Relaxed structures: amorphous Hf57Al26Ba17 oxynitride with 8% N

A learned potential made each cell by melting and quenching, and DFT then relaxed it at 0 K.

A cell of the glass, with its volume free (Al9Ba7Hf22N5O57), relaxed in r2SCAN+rVV10:
100
Lattice="11.1797 0 0 0 11.1797 0 0 0 11.1797" pbc="T T T"
Hf 9.885 7.329 0.125
Al 4.808 8.61 0.05
O 4.182 1.899 0.203
Hf 9.189 10.65 0.153
O 2.486 11.075 0.221
O 0.953 1.918 0.588
Hf 1.864 7.427 0.837
Hf 3.871 5.053 0.996
O 1.902 5.437 1.039
N 8.514 5.808 0.98
O 4.026 7.156 1.018
O 11.157 10.706 1.122
Al 6.976 6.826 1.256
Ba 6.003 0.852 1.432
Al 8.587 3.811 1.43
O 9.175 8.952 1.524
Hf 2.791 1.975 1.624
O 4.693 9.478 1.633
Al 3.103 10.214 1.604
O 5.788 5.557 1.655
O 11.176 7.443 1.858
O 7.069 3.209 2.094
O 8.855 0.305 2.2
Hf 11.047 1.596 2.369
N 3.968 3.544 2.415
N 2.076 8.989 2.429
O 6.721 8.093 2.523
Hf 11.172 9.36 2.63
O 3.275 0.39 2.771
N 9.615 2.935 2.774
O 1.402 2.833 2.953
Hf 4.541 7.673 3.066
O 3.335 6.123 3.228
Hf 7.976 9.593 3.162
Hf 5.695 4.287 3.395
O 0.603 0.088 3.602
Ba 10.372 5.372 3.552
O 6.841 11.146 3.68
Hf 8.059 1.752 3.781
Hf 2.713 4.288 4.087
O 9.789 9.49 4.089
O 5.827 6.388 4.157
O 6.435 2.715 4.418
Hf 2.273 10.384 4.423
O 4.013 8.973 4.703
O 4.425 4.259 5.009
O 1.272 5.468 5.04
O 7.668 8.906 5.116
O 1.021 8.957 5.147
O 10.186 6.973 5.513
O 8.368 1.331 5.634
O 1.932 3.149 5.597
Hf 6.925 7.107 5.667
O 2.868 0.464 5.809
O 7.816 5.382 5.922
O 10.17 4.102 5.968
Hf 9.698 8.907 6.061
Ba 6.023 10.907 6.128
Hf 1.013 7.127 6.251
Al 0.672 4.103 6.431
Al 3.967 8.418 6.428
Ba 6.543 3.334 6.815
O 2.88 7.148 6.792
O 5.492 7.674 6.813
Hf 2.568 1.982 7.124
Hf 9.467 5.625 7.176
O 8.435 7.612 7.209
O 9.888 10.337 7.419
O 0.426 5.527 7.552
O 11.125 8.201 7.595
O 3.729 9.69 7.578
O 3.984 3.25 7.715
Ba 9.697 1.674 7.813
O 0.871 2.824 7.821
O 8.707 4.077 8.257
O 6.927 9.656 8.366
Ba 4.262 5.883 8.481
O 5.828 1.136 8.556
Al 10.707 9.459 8.765
O 2.993 1.076 8.93
O 6.74 6.181 8.916
Hf 7.682 7.966 9.086
Hf 3.066 10.232 9.343
O 0.997 10.229 9.444
Al 6.334 10.885 9.426
O 9.26 6.328 9.502
Hf 4.576 2.516 9.551
O 6.212 3.645 9.746
Hf 7.897 4.736 9.948
N 9.393 8.97 10.044
Ba 0.549 4.307 10.118
O 10.32 0.634 10.197
O 4.95 10.168 10.25
O 3.539 4.272 10.372
O 3.09 8.462 10.471
O 0.533 7.101 10.56
O 7.438 0.092 10.713
Al 0.785 0.278 10.85
O 9.099 3.448 10.978
O 6.456 7.859 10.987

A cell of the glass, with its volume free (Al11Ba6Hf22N5O59), relaxed in r2SCAN+rVV10:
103
Lattice="11.1887 0 0 0 11.1887 0 0 0 11.1887" pbc="T T T"
O 0.555 2.198 0.082
N 10.618 9.848 0.061
O 4.9 9.337 0.308
O 2.109 9.5 0.458
O 3.009 6.813 0.596
Hf 9.19 8.242 0.563
Hf 6.72 10.373 0.58
Al 11.082 3.688 0.728
Hf 8.137 2.127 0.874
O 7.104 3.899 0.855
O 0.165 7.31 0.876
Hf 3.722 10.847 1.312
O 8.69 6.464 1.396
Hf 5.51 7.498 1.397
O 8.336 0.157 1.513
O 3.114 4.425 1.569
O 7.199 8.603 1.555
O 9.681 2.862 1.749
Hf 0.629 9.14 1.864
O 0.393 0.024 2.019
O 3.261 1.514 2.104
Hf 1.566 6 2.108
O 5.546 10.903 2.244
O 0.288 4.5 2.273
O 6.745 1.977 2.439
O 6.188 6.054 2.637
O 9.86 9.14 2.581
Al 3.36 3.201 2.815
Hf 6.548 4.03 2.818
O 4.392 8.161 2.934
O 2.555 10.252 2.881
Hf 9.651 11.133 3.113
O 1.042 7.705 3.22
Hf 1.638 0.981 3.547
Al 6.235 0.702 3.638
O 4.815 3.69 3.656
Hf 10.179 3.743 3.713
N 10.753 1.619 3.855
Ba 8.405 7.42 3.929
O 2.115 2.881 3.997
O 2.456 5.778 3.955
N 8.103 3.914 4.121
O 7.782 11.032 4.138
Hf 3.894 9.462 4.325
O 10.233 5.683 4.399
O 4.668 0.172 4.617
Al 1.657 7.127 4.759
Ba 4.903 6.19 5.048
O 6.408 1.705 5.244
O 10.079 10.577 5.16
O 2.635 8.422 5.367
N 1.604 0.306 5.452
O 5.386 8.745 5.499
O 10.584 3.45 5.743
Hf 10.952 1.313 5.849
Al 8.469 10.859 5.798
Hf 7.822 2.985 5.886
Al 5.002 1.093 6.1
O 0.846 6.618 6.187
Hf 10.304 5.602 6.423
Ba 2.297 4.206 6.476
O 8.877 1.268 6.565
O 7.699 9.585 6.664
O 9.13 7.155 6.795
O 3.761 2.002 6.897
O 6.252 3.781 6.917
Al 5.991 9.547 6.888
Al 2.352 0.917 7.044
O 8.704 4.421 7.121
O 3.976 6.191 7.342
O 1.026 2.04 7.361
Ba 0.935 9.036 7.374
O 5.423 11.137 7.414
Al 7.225 4.868 7.898
O 6.73 6.521 7.979
O 2.866 10.782 8.104
O 11.179 5.169 8.273
Hf 8.216 8.104 8.311
O 9.681 9.481 8.269
O 5.866 8.815 8.498
Ba 10.196 2.83 8.833
Hf 4.866 6.793 8.91
O 0.099 0.373 9.26
Ba 5.213 2.675 9.281
Hf 4.402 10.284 9.289
O 7.324 4.209 9.478
O 1.121 7.565 9.536
O 3.609 8.365 9.465
O 4.046 5.004 9.799
Hf 9.54 10.703 9.804
N 9.103 7.025 9.935
Hf 11.036 6.135 9.993
O 8.555 1.301 10.28
O 5.734 0.299 10.394
O 7.978 9.437 10.399
Al 2.347 8.056 10.65
O 3.081 0.349 10.665
O 6.099 6.592 10.836
O 9.863 4.496 10.862
Hf 0.993 0.305 10.992
Hf 7.927 5.498 10.966
O 1.214 4.937 11.098
Al 2.997 5.089 11.141

A cell of the glass, with its volume free (Al9Ba7Hf21N5O55), relaxed in r2SCAN+rVV10:
97
Lattice="11.0114 0 0 0 11.0114 0 0 0 11.0114" pbc="T T T"
Ba 10.396 2.699 0.028
O 7.367 4.887 0.137
Hf 1.88 5.346 0.083
O 7.134 8.275 0.412
Hf 3.976 2.34 0.532
O 2.301 3.395 0.522
Al 7.657 6.608 0.719
Ba 8.065 10.578 0.71
Al 5.714 4.705 0.814
O 4.475 9.507 1.04
Hf 0.779 9.851 1.243
O 5.797 6.39 1.321
Al 10.082 6.683 1.455
N 0.368 5.479 1.643
O 10.387 8.385 1.768
O 4.155 1.036 2.063
N 5.202 3.505 2.107
O 2.878 5.51 2.122
O 1.803 0.314 2.181
O 8.521 6.374 2.296
O 10.899 2.638 2.536
O 2.102 8.68 2.517
O 7.458 1.276 2.619
Hf 3.627 10.165 2.941
O 10.567 10.614 3.014
Al 0.482 1.088 3.11
Al 3.902 4.378 3.063
Hf 0.855 4.32 3.201
Hf 5.633 1.696 3.295
Ba 8.217 3.861 3.335
Al 9.799 9.074 3.274
O 8.132 9.505 3.266
Hf 2.77 7.047 3.484
O 2.603 3.348 3.706
Ba 6.608 7.605 3.773
O 5.556 10.707 3.841
O 4.408 5.74 4.092
O 4.084 8.427 4.112
O 10.358 4.543 4.535
O 10.333 8.127 4.619
Hf 7.605 10.961 4.573
O 2.94 10.949 4.657
O 0.693 1.473 4.804
N 1.602 6.074 4.878
O 7.046 1.896 4.965
O 4.6 2.302 5.043
Hf 2.619 1.849 5.296
O 6.517 4.515 5.307
Hf 10.434 6.334 5.438
Al 5.192 5.593 5.632
O 9.217 10.942 5.747
Ba 0.74 9.983 5.824
O 8.522 6.241 5.895
O 6.981 9.778 6.121
O 5.854 7.01 6.378
Hf 5.997 2.95 6.452
O 1.851 3.347 6.621
Ba 4.465 9.562 6.565
Ba 10.078 2.311 6.802
O 4.194 4.728 6.761
Hf 2.143 5.354 6.801
O 2.584 0.901 7.089
O 0.236 6.105 7.294
O 7.479 2.078 7.464
Hf 8.509 9.916 7.51
Hf 7.432 6.482 7.555
O 3.152 6.881 7.769
O 4.836 2.119 8.047
O 8.769 7.963 8.047
O 10.28 10.704 8.045
O 1.65 9.391 8.106
O 6.362 4.552 8.185
Hf 2.641 2.389 8.424
O 8.749 5.145 8.635
O 0.725 1.933 8.885
O 2.673 4.436 8.879
Hf 4.496 5.443 8.874
O 7.346 10.63 8.942
Hf 6.483 1.388 9.1
Hf 10.343 6.336 9.226
O 6.031 6.88 9.216
Hf 2.525 8.102 9.333
Hf 0.822 10.947 9.319
O 4.351 9.24 9.447
Al 7.543 4.199 9.518
O 0.241 4.776 9.913
O 2.934 1.064 10.074
O 7.781 2.541 10.063
O 0.926 7.227 10.169
O 4.913 3.925 10.437
N 3.6 6.573 10.487
Al 3.908 10.547 10.625
O 5.292 0.818 10.675
O 2.158 9.738 10.709
O 9.273 6.729 10.879
Hf 5.241 7.911 10.886
N 10.697 10.95 10.957

A cell of the glass, with its volume free (Al11Ba6Hf22N5O59), relaxed in r2SCAN+rVV10:
103
Lattice="11.2924 0 0 0 11.2924 0 0 0 11.2924" pbc="T T T"
O 8.815 3.52 0.01
O 2.62 0.074 0.067
Hf 9.933 5.559 0.326
O 1.297 9.033 0.308
Al 4.445 0.67 0.395
Ba 5.482 7.577 0.406
O 8.006 10.673 0.379
Al 10.954 8.327 0.543
O 6.239 1.327 0.795
O 3.8 2.363 0.809
Al 7.279 2.816 0.752
O 0.034 4.235 0.788
Al 8.566 9.133 1.119
O 10.901 1.518 1.335
O 8.446 5.93 1.51
N 4.672 10.47 1.454
Ba 2.14 5.749 1.704
O 10.952 6.926 1.684
Hf 2.639 10.066 1.65
N 10.183 9.408 1.864
O 7.092 8.927 2.021
Hf 6.631 11 2.022
Al 11.206 3.071 2.116
O 7.195 3.442 2.392
Hf 10.32 0.05 2.518
O 2.327 0.524 2.626
O 3.357 8.161 2.593
Hf 3.174 2.416 2.823
O 1.447 3.329 2.875
O 4.044 4.266 3.019
N 8.464 0.338 3.081
Hf 8.436 4.977 3.228
O 9.932 3.434 3.268
Hf 10.702 8.101 3.463
N 1.011 9.62 3.454
O 5.084 1.869 3.602
O 6.603 5.648 3.646
Hf 5.738 3.84 3.912
O 1.168 6.803 4.001
O 6.177 10.771 4.119
O 11.051 1.031 4.231
O 9.831 6.182 4.176
Ba 5.998 7.964 4.197
Hf 2.458 8.344 4.312
O 9.015 8.993 4.318
Hf 1.517 0.025 4.529
O 3.462 10.18 4.68
O 2.862 1.601 4.917
Hf 8.094 10.784 4.938
Hf 4.628 0.446 5.002
Hf 9.778 2.487 5.101
O 8.086 3.887 5.115
Hf 0.055 6.001 5.602
O 11.004 8.035 5.652
O 8.185 1.364 5.845
O 5.256 3.898 5.825
O 3.593 7.494 5.798
O 10.453 4.144 6.061
O 7.685 6.67 6.08
O 7.158 9.35 6.079
O 1.809 5.203 6.197
Hf 8.966 8.268 6.284
O 1.366 10.578 6.331
O 9.558 10.45 6.55
Hf 8.505 5.027 6.736
O 10.681 1.546 6.931
Al 3.019 6.245 6.862
O 4.898 0.368 6.952
Ba 1.982 2.792 7.094
O 9.993 6.422 7.261
Al 5.47 4.287 7.48
Ba 5.138 8.924 7.659
Hf 0.002 10.714 7.7
Hf 8.815 1.168 7.786
O 4.316 5.562 7.881
O 7.063 4.705 8.116
O 8.594 8.623 8.267
Al 5.482 1.105 8.416
O 5.021 2.823 8.374
O 2.246 6.77 8.363
O 8.877 2.991 8.523
O 0.099 8.879 8.635
O 7.088 0.41 8.668
O 1.382 0.634 8.798
O 9.748 0.018 9.15
O 3.01 9.615 9.111
Hf 9.917 7.403 9.159
Al 3.315 5.702 9.514
O 2.667 3.991 9.569
Al 2.748 11.245 9.643
Al 7.982 4.046 9.677
O 9.046 5.573 9.736
Hf 1.776 8.197 9.739
O 4.389 0.828 9.809
Hf 8.016 9.976 9.772
O 6.298 9.098 9.855
Ba 11.122 2.256 10.237
Hf 4.437 3.311 10.38
O 6.515 3.388 10.519
O 0.105 6.894 10.494
O 4.697 5.206 10.605
O 3.023 7 10.749
N 9.213 8.354 10.867

A cell of the glass, with its volume free (Al9Ba7Hf22N5O57), relaxed in r2SCAN+rVV10:
100
Lattice="11.2408 0 0 0 11.2408 0 0 0 11.2408" pbc="T T T"
Ba 3.997 8.782 0.033
O 0.58 3.058 0.473
Hf 7.612 1.493 0.586
O 9.645 1.567 0.714
O 7.736 10.648 0.685
O 10.901 10.365 0.91
Hf 9.89 3.655 0.961
O 9.43 5.634 1.08
O 2.738 1.875 1.308
O 7.874 3.389 1.328
O 4.811 10.67 1.447
Ba 0.688 7.128 1.557
Hf 4.112 5.094 1.69
Hf 7.677 6.563 1.715
O 6.228 8.265 1.675
O 8.889 8.3 1.653
Hf 4.691 1.417 1.796
Hf 6.576 10.215 2.266
O 4.86 3.347 2.435
O 3.718 6.933 2.36
O 2.026 9.691 2.389
N 6.691 1.268 2.517
O 2.378 4.547 2.473
Al 0.433 10.498 2.502
Hf 1.332 2.712 2.631
O 6.022 5.507 2.553
O 10.865 3.852 2.815
O 0.471 0.941 2.916
Hf 6.803 3.435 3.178
O 3.809 0.716 3.498
O 10.205 6.765 3.521
Hf 5.318 7.456 3.495
Al 3.28 10.254 3.483
O 7.4 7.286 3.735
O 4.815 9.384 3.829
O 10.695 9.731 3.751
O 8.453 4.546 3.866
Al 10.15 5.051 3.925
Hf 9.192 8.433 3.891
O 7.687 10.075 4.024
O 1.948 2.428 4.567
O 6.15 3.517 5.033
O 2.534 10.513 5.13
Ba 2.861 4.875 5.177
O 4.778 6.694 5.224
O 0.032 5.15 5.294
Hf 3.317 1.175 5.391
Ba 11.229 0.562 5.689
O 5.418 0.752 5.831
Hf 6.905 10.652 5.786
Ba 7.271 5.777 5.918
O 8.91 8.246 5.874
O 4.017 2.912 6.265
Al 5.836 2.433 6.449
Ba 3.52 8.573 6.604
O 5.987 9.175 6.659
O 7.581 2.315 6.817
Hf 0.117 5.413 7.228
O 2.433 0.978 7.34
N 8.159 10.666 7.398
O 9.619 4.539 7.625
Hf 9.505 8.967 7.605
N 1.399 3.808 7.666
O 0.052 9.791 7.722
O 1.848 6.736 7.802
O 10.581 7.249 7.935
O 9.976 1.863 8.18
Hf 3.288 2.864 8.185
O 5.325 2.25 8.255
Hf 8.258 3.222 8.394
O 4.068 4.863 8.423
O 7.014 4.828 8.592
Hf 6.545 9.258 8.612
Al 8.847 0.559 8.678
Al 2.127 0.18 8.93
O 5.358 7.627 8.999
Hf 0.915 8.251 9.024
O 2.381 9.697 9.079
Hf 0.129 3.095 9.272
N 8.3 8.629 9.373
Hf 2.355 5.493 9.468
O 5.58 10.652 9.526
Al 5.336 1.146 9.627
O 7.646 1.535 9.611
O 0.351 5.184 9.622
Hf 5.582 5.759 9.618
O 3.451 1.202 9.742
Ba 9.15 6.145 9.806
O 9.691 10.943 9.941
N 0.881 1.115 9.972
O 2.416 3.499 10.021
O 9.533 3.58 10.156
O 2.077 7.245 10.422
O 10.835 8.218 10.531
Al 2.11 2.073 10.967
O 4.03 5.466 10.97
Al 10.781 0.529 11.078
Hf 9.241 9.338 11.145
O 5.622 1.826 11.221
O 6.798 6.152 11.176

A cell of the glass, with its volume free (Al11Ba6Hf22N5O59), relaxed in r2SCAN+rVV10:
103
Lattice="11.1964 0 0 0 11.1964 0 0 0 11.1964" pbc="T T T"
Hf 4.131 3.677 0.185
O 1.259 9.606 0.316
O 4.576 0.485 0.625
O 5.954 4.52 0.567
N 8.529 4.592 0.628
Al 3.068 10.563 0.641
O 0.246 2.695 0.655
N 6.294 7.152 0.846
O 7.311 1.86 0.955
Ba 2.006 6.548 0.954
Al 1.804 2.276 1.37
Hf 10.416 4.27 1.535
Ba 8.645 8.679 1.515
O 3.48 9.069 1.514
O 2.803 3.8 1.623
O 2.143 0.462 1.738
Hf 5.964 0.494 2.024
Hf 7.245 5.621 1.997
O 6.447 9.849 1.972
O 10.972 8.043 2.052
Hf 5.185 8.226 2.18
Hf 1.072 9.53 2.424
Al 7.853 2.679 2.455
O 9.548 2.772 2.658
O 0.514 5.25 2.738
O 9.148 6.015 2.764
O 4.088 6.534 2.926
O 1.414 2.325 3.226
O 6.885 3.994 3.176
O 6.679 7.104 3.486
O 4.736 0.16 3.565
O 7.053 1.525 3.566
O 1.581 7.818 3.602
O 10.846 10.329 3.594
Hf 10.773 6.754 3.725
Hf 2.847 1.101 3.863
O 4.17 2.668 4.048
O 2.247 10.337 3.965
O 4.69 8.789 4.311
Ba 2.406 4.567 4.369
Hf 5.102 6.68 4.645
Ba 10.568 1.765 4.773
Hf 5.967 2.906 4.777
O 9.61 8.187 4.927
O 7.343 9.738 4.945
Hf 2.606 8.742 5.054
Al 10.701 9.555 5.21
O 5.352 4.843 5.316
Hf 5.572 10.453 5.282
N 0.067 5.953 5.633
O 2.205 1.283 5.732
O 3.474 7.154 6.015
O 5.572 1.166 6.055
Hf 7.932 8.222 6.111
O 0.87 8.701 6.098
O 10.209 10.794 6.304
O 6.132 7.247 6.365
O 8.282 6.048 6.458
O 3.657 10.059 6.456
O 6.911 3.29 6.606
O 9.635 3.484 6.638
Al 9.858 5.214 6.567
Al 2.838 0.379 7.089
Hf 6.481 5.224 7.198
O 6.043 9.585 7.167
Hf 0.886 6.842 7.38
Hf 4.5 8.218 7.623
O 4.744 3.859 7.779
O 2.089 5.28 7.829
Al 10.894 11.182 7.827
Hf 5.678 2.058 7.934
O 8.481 8.866 7.94
O 1.441 10.955 7.958
Al 9.092 2.668 8.082
O 3.693 1.377 8.24
O 10.477 5.652 8.209
O 4.895 6.298 8.187
O 10.411 1.544 8.328
Al 3.673 5.071 8.476
O 2.647 8.169 8.466
O 7.584 2.03 8.791
O 0.076 8.045 8.837
Hf 6.805 9.826 9.078
O 5.698 0.218 9.209
Ba 0.936 3.37 9.296
N 7.158 5.188 9.265
Al 9.618 8.823 9.358
O 10.672 10.308 9.359
O 5.571 8.316 9.472
Hf 1.473 9.525 9.456
O 9.343 3.483 9.649
Al 4.135 0.962 10.014
Hf 9.425 5.601 10.023
O 5.331 2.553 10.074
O 3.134 10.613 10.069
N 3.749 5.305 10.31
Hf 5.682 6.29 10.285
O 8.329 9.967 10.34
O 9.15 7.497 10.417
Hf 7.301 3.417 10.476
O 2.814 2.143 10.825
Ba 9.725 0.923 10.983
O 11.117 5.297 11.063
